Relaxed structures from a DFT study of an O vacancy near the interface of HfO2/SiO2 on Si(001)

They can include metastable forms and reference structures, such as a clean host or a free molecule. Learned potentials proposed many of the starting structures, and made any amorphous part.

A periodic cell (H8Hf66O259Si244, charge +1, net moment 1 μB), relaxed in HSE06:
577
Lattice="10.8885 10.8885 0 -10.8885 10.8885 0 1.0762 -0.3654 37.9438" pbc="T T T"
O -8.034 13.621 0.149
O -2.567 8.119 0.208
O 2.853 13.621 0.174
O -2.567 19.007 0.21
Si -1.418 9.266 0.258
Si -6.852 14.74 0.28
Si 4.035 14.74 0.303
Si -1.421 20.156 0.259
Si 1.6 1.729 0.412
Si 2.009 7.053 0.374
Si -6.779 9.399 0.43
Si 4.104 9.392 0.432
Si 1.598 12.62 0.44
Si 2.014 17.948 0.369
Si -3.68 6.975 0.496
Si -3.68 17.863 0.499
Si -1.707 3.581 0.618
Si -3.377 12.687 0.575
Si 7.512 12.689 0.581
Si -1.706 14.469 0.623
Si 0.249 8.153 1.548
Si 0.25 19.043 1.545
Si 2.833 10.946 1.635
Si -8.055 10.953 1.625
Si 3.034 5.465 1.717
Si -5.249 8.2 1.746
Si 5.638 8.198 1.749
Si -2.399 10.911 1.715
Si 8.49 10.909 1.715
Si -5.212 13.676 1.658
Si 5.678 13.673 1.669
Si 3.029 16.36 1.722
Si 0.108 2.769 1.849
Si -2.573 5.393 1.805
Si -2.572 16.282 1.808
Si 0.102 13.661 1.869
Si -1.099 6.805 2.999
Si -9.359 9.546 2.997
Si 1.527 9.542 3.006
Si -3.853 9.583 3.047
Si 7.036 9.581 3.048
Si -6.615 12.28 2.981
Si 4.274 12.276 2.988
Si -1.097 17.696 3
Si 1.563 4.167 3.065
Si -6.546 6.815 3.128
Si 4.343 6.809 3.129
Si 1.56 15.063 3.076
Si -1.1 1.304 3.189
Si -3.961 4.12 3.161
Si -1.11 12.192 3.202
Si -3.965 15.008 3.159
Si -2.534 2.723 4.435
Si 0.217 5.501 4.439
Si -7.975 8.21 4.386
Si -2.481 8.18 4.371
Si 2.914 8.202 4.39
Si -5.257 10.931 4.385
Si 5.636 10.929 4.389
Si -7.958 13.643 4.38
Si -2.545 13.615 4.446
Si 2.931 13.645 4.382
Si 0.215 16.397 4.449
Si -2.479 19.069 4.374
Si -5.242 5.484 4.536
Si 5.646 5.48 4.54
Si 0.257 10.85 4.502
Si -10.628 10.852 4.495
Si 1.606 1.39 5.79
Si -1.154 4.109 5.772
Si 4.251 4.098 5.807
Si -3.831 6.855 5.804
Si 1.567 6.859 5.782
Si 7.059 6.853 5.806
Si -1.155 9.513 5.799
Si 9.74 9.519 5.797
Si -6.606 9.566 5.763
Si 4.287 9.56 5.763
Si -3.918 12.273 5.788
Si 1.607 12.279 5.79
Si 6.987 12.272 5.78
Si -1.159 15.004 5.779
Si 4.254 14.991 5.804
Si 1.568 17.761 5.785
Si 0.214 2.749 7.133
Si 2.912 5.491 7.138
Si -5.227 8.216 7.135
Si 5.665 8.212 7.139
Si -2.528 10.91 7.112
Si 8.369 10.911 7.114
Si 0.214 13.641 7.131
Si 5.644 13.642 7.139
Si 2.915 16.389 7.133
Si -2.493 5.471 7.162
Si 0.206 8.175 7.168
Si -7.939 10.929 7.168
Si 2.956 10.928 7.162
Si -5.266 13.634 7.158
Si -2.496 16.364 7.176
Si 0.21 19.077 7.175
Si -1.172 1.39 8.481
Si -3.887 4.112 8.5
Si 1.561 4.136 8.492
Si -6.594 6.841 8.492
Si -1.148 6.827 8.542
Si 4.293 6.834 8.49
Si -9.32 9.564 8.516
Si -3.869 9.58 8.498
Si 1.571 9.552 8.496
Si 7.033 9.573 8.499
Si -1.173 12.275 8.472
Si 4.322 12.295 8.523
Si -3.894 14.992 8.501
Si 1.561 15.036 8.483
Si -1.144 17.734 8.549
Si -6.599 12.291 8.552
Si 0.172 10.898 9.824
Si 11.051 10.907 9.85
Si 2.96 13.711 9.824
Si -2.536 2.743 9.861
Si 2.914 2.805 9.875
Si -5.235 5.485 9.861
Si 0.218 5.465 9.887
Si 5.64 5.467 9.861
Si -7.933 8.211 9.867
Si -2.523 8.218 9.868
Si 2.953 8.209 9.858
Si 8.369 8.224 9.895
Si -5.203 10.935 9.882
Si 5.707 10.941 9.868
Si -2.541 13.617 9.854
Si 0.217 16.364 9.886
Si 1.503 1.422 11.144
Si 1.574 12.303 11.054
Si -1.192 4.115 11.205
Si 6.988 6.841 11.206
Si -3.905 6.876 11.214
Si 1.585 6.851 11.22
Si -6.542 9.564 11.221
Si 4.364 9.564 11.19
Si -1.197 15 11.183
Si 1.587 17.746 11.227
Si 4.303 4.13 11.274
Si -1.183 9.572 11.26
Si 9.7 9.597 11.299
Si -3.864 12.271 11.29
Si 7.036 12.278 11.292
Si 4.313 15.038 11.264
Si -7.942 11.003 12.421
Si 2.99 11.025 12.383
Si 0.189 13.575 12.413
Si 0.093 2.686 12.544
Si -2.511 5.548 12.537
Si 2.952 5.538 12.61
Si 0.228 8.221 12.574
Si 5.683 8.199 12.618
Si 5.678 13.66 12.636
Si -2.549 16.376 12.553
Si 2.972 16.445 12.618
Si 0.215 19.098 12.586
Si -5.202 8.218 12.664
Si -2.554 10.877 12.702
Si -5.219 13.643 12.654
Si 8.33 10.92 12.754
Si 1.514 4.08 13.739
Si 1.692 9.655 13.715
Si 1.53 14.969 13.701
Si -9.257 9.655 13.77
Si -3.865 4.22 13.928
Si -1.142 6.878 13.949
Si -6.618 12.234 13.932
Si -1.081 12.243 13.901
Si 4.293 12.252 13.928
Si -1.169 17.73 13.914
Si 4.263 6.936 14.034
Si -3.869 15.035 14.001
Si -6.647 6.967 14.085
Si 6.997 9.502 14.132
Si 9.666 12.302 14.136
Si -3.874 9.52 14.185
Si 2.616 2.546 15.077
Si 0.06 5.251 15.102
Si 0.588 11.119 15.137
Si 2.627 13.454 15.06
Si 0.034 16.099 15.055
Si 0.528 0.233 15.212
Si -7.627 8.832 15.235
Si 3.308 8.806 15.167
Si -5.795 10.445 15.244
Si 5.107 10.436 15.212
Si -2.155 13.879 15.152
Si -2.294 3.202 15.345
Si -4.984 5.803 15.266
Si 5.865 5.779 15.298
Si 8.228 7.872 15.441
Si -2.625 7.887 15.516
O 1.556 1.43 15.625
O 1.58 12.33 15.618
O -1.05 14.995 15.655
O -1.06 4.202 15.753
O -3.818 6.81 15.799
O 7.054 6.792 15.765
H 0.823 16.727 16.138
H 0.86 5.884 16.173
O 3.057 3.348 16.42
O 3.047 14.288 16.418
O 0.34 10.266 16.52
O -2.714 13.082 16.465
O 2.538 8.68 16.638
H 5.38 10.85 16.619
H -5.527 10.877 16.646
O 0.316 21.178 16.61
O 5.153 5.371 16.704
O 5.327 16.106 16.689
O 2.5 19.586 16.712
O 7.765 13.851 16.781
O -1.982 19.039 16.92
O -1.951 8.09 17.023
Si 1.344 9.404 17.474
Si 1.282 20.271 17.561
Si 5.115 14.992 17.799
O -4.468 14.327 17.893
Si 2.486 14.334 17.948
O -0.907 16.83 17.935
Si 2.631 3.378 17.973
O -0.761 5.947 18.034
Si -3.046 13.563 17.968
O 0.974 14.889 18.027
O 1.119 3.992 18.148
Si -5.55 15.5 18.104
Si -0.995 7.54 18.224
O 0.429 8.284 18.189
Si -1.118 18.421 18.154
O 0.331 19.134 18.205
Si 7.834 14.001 18.377
O -1.735 14.394 18.467
O 3.853 4.218 18.644
O 2.028 10.322 18.608
O -8.177 12.776 18.562
O 2.684 12.868 18.553
O 3.72 15.237 18.615
Si -0.473 15.418 18.608
O -8.945 10.265 18.742
O -1.582 3.591 18.799
Si -0.252 4.599 18.771
O -3.353 12.312 18.911
O 6.581 15.188 18.903
O 7.3 12.685 19.094
O 6.022 5.528 19.25
Si -8.791 11.664 19.545
Si 2.105 11.684 19.475
O -1.895 18.634 19.586
O -1.624 7.745 19.727
O 0.601 12.191 19.838
O 0.626 1.348 19.942
O -4.083 10 19.924
O 6.69 10.172 19.891
O 9.143 11.29 20.233
Si -3.275 11.389 20.22
Si 7.528 11.525 20.233
O -0.221 15.654 20.171
O -0.014 4.904 20.319
O -4.892 6.649 20.256
Si -4.486 5.115 20.482
O -1.678 11.141 20.451
O 2.985 11.468 20.793
Si -4.507 16.059 20.79
O -7.907 11.474 20.869
Si -0.521 1.086 21.018
Hf -4.943 8.613 20.998
Si -0.419 11.938 21.038
O -3.079 15.413 21.141
Hf 6.032 8.787 21.153
O 5.261 15.127 21.235
Si -1.681 18.864 21.18
O -3.089 4.95 21.263
Si -1.642 7.898 21.33
O -5.665 15.084 21.394
O 6.362 6.651 21.463
O -0.534 19.853 21.534
O 3.145 5.772 21.63
O -3.785 12.065 21.581
O 3.2 16.648 21.577
O 7.182 12.085 21.681
O -3.229 8.037 21.848
O 4.179 8.215 21.826
Hf -1.156 15.355 21.821
O -0.912 2.458 21.869
Hf -1.089 4.494 21.868
O -6.726 8.187 21.867
O -0.809 13.304 21.886
O 1.556 7.874 22.033
O 7.85 8.534 21.959
O -0.859 9.067 22.011
O 2.833 14.057 22.026
O -1.547 17.464 22.043
Si 3.875 15.263 22.066
O 1.542 18.615 22.074
O 2.831 3.15 22.168
Si 3.833 4.399 22.155
O -1.331 6.574 22.257
Si 2.976 7.23 22.295
O 0.339 11.213 22.279
O 10.923 11.18 22.316
Si 2.98 18.056 22.31
O -5.316 10.1 22.478
O 5.581 10.114 22.527
Hf 3.097 12.001 22.703
Hf -7.766 11.935 22.791
O 0.404 15.709 23.135
Hf 0.69 20.139 23.069
O 0.421 4.777 23.157
Hf 0.729 9.307 23.175
O -8.287 9.947 23.215
Hf -3.25 6.494 23.34
O 4.872 12.7 23.252
Hf -3.317 17.477 23.27
O 2.697 10.032 23.355
Hf -4.297 11.658 23.452
Hf 6.509 11.706 23.514
O -5.964 12.765 23.512
O 1.539 1.814 23.681
O 1.598 12.816 23.736
O 3.865 15.479 23.728
O 3.83 4.611 23.809
O -4.426 4.926 23.776
O -4.406 15.852 23.8
O -5.005 7.47 23.902
Hf -0.416 12.482 23.942
O -2.025 15.727 23.912
Hf -0.488 1.532 23.97
O -2.008 4.79 23.958
O 3.304 7.212 23.961
O 5.879 7.527 24.038
Hf -6.392 9.116 23.97
Hf 4.495 9.096 24.015
O -2.466 12.835 23.962
O 3.317 18.063 23.978
O 8.369 12.811 24.064
Hf 1.863 3.801 24.2
Hf 1.882 14.772 24.188
O 0.586 7.835 24.633
O 0.554 18.723 24.583
Hf -0.445 6.035 24.712
O 10.646 10.603 24.722
O -0.187 10.661 24.724
Hf -0.488 16.922 24.708
O -2.195 18.292 24.749
O -2.201 7.375 24.768
O -4.723 10.097 24.872
O 6.11 10.138 24.906
Hf 5.022 16.769 24.941
Hf 5.049 5.863 24.975
O -7.247 11.271 25.008
Hf -3.383 14.445 24.981
Hf 7.456 14.437 24.995
O 0.127 3.053 25.265
O 3.661 11.534 25.303
O 0.094 13.986 25.265
O 1.387 5.488 25.435
O 1.353 16.407 25.444
O -4.301 12.504 25.482
O 6.404 12.602 25.497
Hf -6.331 13.024 25.682
O 2.738 2.986 25.882
O -7.197 8.781 25.903
O 3.679 8.801 25.912
O 2.69 14.02 25.937
O -5.3 14.855 25.891
O 5.569 14.965 25.903
Hf 2.14 18.241 25.931
Hf 2.166 7.325 25.985
Hf 4.524 13.177 26.205
O -4.2 6.244 26.296
O 6.682 6.241 26.325
O 3.761 6.036 26.486
O -2.276 9.746 26.483
O 8.57 9.726 26.479
O 3.728 16.935 26.47
O -1.086 5.993 26.589
O -1.113 16.893 26.593
Hf -4.075 10.607 26.726
O 1.44 0.755 26.845
Hf -2.601 7.543 26.785
Hf 8.279 7.559 26.762
Hf -0.364 10.445 26.793
Hf 10.479 10.41 26.772
Hf -7.888 10.452 26.834
Hf 6.748 10.59 26.758
O 1.25 19.998 26.825
O -2.93 3.695 26.89
O 1.258 9.113 26.855
Hf 3.017 10.461 26.873
O 1.444 11.68 26.936
O -2.91 14.615 26.882
O 9.919 12.332 27.022
O -0.971 12.353 27.023
Hf 0.931 2.685 27.165
Hf 0.928 13.617 27.155
O -6.189 11.722 27.301
O -4.376 8.774 27.548
O 4.801 11.519 27.508
O 6.477 8.79 27.597
Hf 6.478 15.727 27.838
Hf -4.382 15.776 27.881
O 1.943 6.895 28.04
O -0.946 7.904 28.042
O 1.888 17.812 28.025
O -0.947 18.825 28.016
O 5.007 14.121 28.145
O -0.519 3.895 28.191
O 7.324 11.93 28.183
O -3.635 12.001 28.155
O -0.507 14.804 28.2
O 2.242 3.768 28.309
O 2.281 14.664 28.339
Hf -2.026 13.373 28.369
Hf 8.862 13.358 28.379
O -5.975 14.515 28.432
Hf 3.361 5.458 28.476
O -2.892 6.112 28.501
Hf 3.254 16.433 28.462
O -2.879 17.04 28.535
Hf -0.947 5.836 28.745
Hf -0.949 16.747 28.742
O -5.713 6.267 28.809
O 5.21 6.351 28.846
O -8.135 9.689 28.814
O 2.785 9.666 28.864
O -0.277 10.316 28.864
O 10.603 10.332 28.856
Hf 0.829 8.493 28.96
Hf 0.798 19.416 28.957
Hf -5.292 12.743 29.188
O 0.922 1.859 29.348
Hf 5.672 12.542 29.309
Hf -5.134 8.267 29.367
Hf 5.753 8.279 29.428
O 0.919 12.767 29.394
O -3.591 14.34 29.396
O 7.273 14.309 29.415
O -5.496 10.411 29.612
O 5.437 10.441 29.817
O 3.732 12.343 29.92
O -7.154 12.36 29.873
O 0.187 6.914 30.098
O 0.18 17.825 30.092
Hf 2.366 2.951 30.197
Hf 2.38 13.833 30.223
O -1.631 12.74 30.253
O 9.269 12.749 30.268
O 2.9 5.087 30.362
O -3.539 8.171 30.371
O 7.368 8.162 30.401
O 2.945 15.975 30.366
Hf -7.298 10.322 30.471
Hf 3.552 10.314 30.543
Hf 0 11.366 30.581
Hf 10.891 11.371 30.581
O -1.347 4.636 30.751
O -6.506 8.421 30.845
O -1.343 15.524 30.757
O 4.373 8.422 30.9
O 0.932 9.344 30.868
O 0.912 20.247 30.864
O -5.032 13.363 31.227
O 5.849 13.365 31.278
Hf -2.959 14.12 31.391
Hf 7.926 14.127 31.403
O 1.951 0.847 31.587
O 1.069 3.673 31.649
O 1.945 11.714 31.629
O 1.08 14.584 31.657
Si -3.174 8.394 31.93
O 3.521 3.372 32.047
Si -0.3 4.48 31.962
Si 7.723 8.384 31.959
Si -0.297 15.378 31.97
O -3.811 4.917 32.094
Hf 0.284 7.847 32.132
O 3.511 14.259 32.08
O -3.812 15.795 32.092
Hf 0.284 18.748 32.137
O -1.709 7.838 32.166
O -1.703 18.714 32.196
O 2.401 7.193 32.275
O -3.412 9.942 32.3
O 7.489 9.931 32.329
O -1.005 10.976 32.275
O 9.893 10.975 32.279
O 2.404 18.094 32.251
Hf 2.523 5.171 32.458
Si -6.049 13.471 32.505
Si 4.827 13.471 32.547
Hf 2.528 16.07 32.458
O 0.359 5.797 32.605
O -3.065 12.587 32.623
O 7.83 12.58 32.622
O 0.362 16.7 32.606
O -7.659 9.832 32.653
O 3.217 9.823 32.713
O -4.375 7.585 32.761
O 6.518 7.573 32.783
Hf -6.822 7.947 32.948
Si -2.475 11.126 32.922
Si 8.425 11.124 32.933
O -6.626 11.998 32.88
O 4.247 12 32.931
O 4.739 16.835 32.946
O 4.741 5.935 32.957
Hf 4.065 7.933 32.976
Si 2.745 11.345 33.02
Si -8.131 11.353 32.97
O -1.103 3.579 33.078
Si -4.503 5.934 33.105
Si 6.389 5.92 33.11
O -1.09 14.471 33.087
O -5.452 14.183 33.843
O 0.293 8.695 33.922
O 5.429 14.195 33.874
O 0.3 19.592 33.927
O 1.939 0.763 34.295
O 1.923 11.647 34.34
O 2.444 5.199 34.419
O 2.451 16.103 34.415
O -3.698 5.835 34.518
O -2.632 10.946 34.543
O -3.689 16.704 34.52
O 8.267 10.953 34.555
Si -0.892 3.424 34.739
Si -0.888 14.312 34.746
O 3.422 7.609 34.826
O 3.426 18.516 34.8
O 0.629 2.859 35.082
O 0.633 13.757 35.102
O -1.625 7.448 35.247
O -1.619 18.331 35.249
O 3.493 2.513 35.328
O -1.254 4.895 35.29
O -2.081 13.375 35.254
O 8.801 13.384 35.258
O -1.25 15.779 35.305
Si 1.965 1.926 35.438
Si 2.445 6.447 35.443
Si -0.133 8.124 35.361
O 3.489 13.402 35.359
Si -5.773 13.667 35.373
Si 5.112 13.668 35.4
Si 2.458 17.354 35.435
Si -0.13 19.017 35.364
Si -2.399 6.047 35.484
O -4.679 12.452 35.517
O 6.208 12.452 35.531
Si 1.961 12.82 35.47
Si -2.395 16.931 35.488
Si -3.069 12.122 35.562
Si 7.819 12.126 35.57
O 0.94 6.974 35.723
O 0.952 17.875 35.725
O -0.08 9.204 36.604
O -5.454 14.672 36.618
O 5.436 14.671 36.643
O -0.085 20.097 36.605
O 1.881 1.238 36.902
O 2.867 5.898 36.913
O 1.871 12.135 36.934
O 2.887 16.802 36.901
O -3.017 5.992 36.983
O -3.018 16.883 36.986
O -2.733 11.68 37.068
O 8.157 11.683 37.075
H -0.159 3.638 37.228
H -5.057 9.609 37.164
H 5.824 9.604 37.166
H -0.147 14.528 37.238
O -6.789 7.906 37.899
O 4.096 7.897 37.899
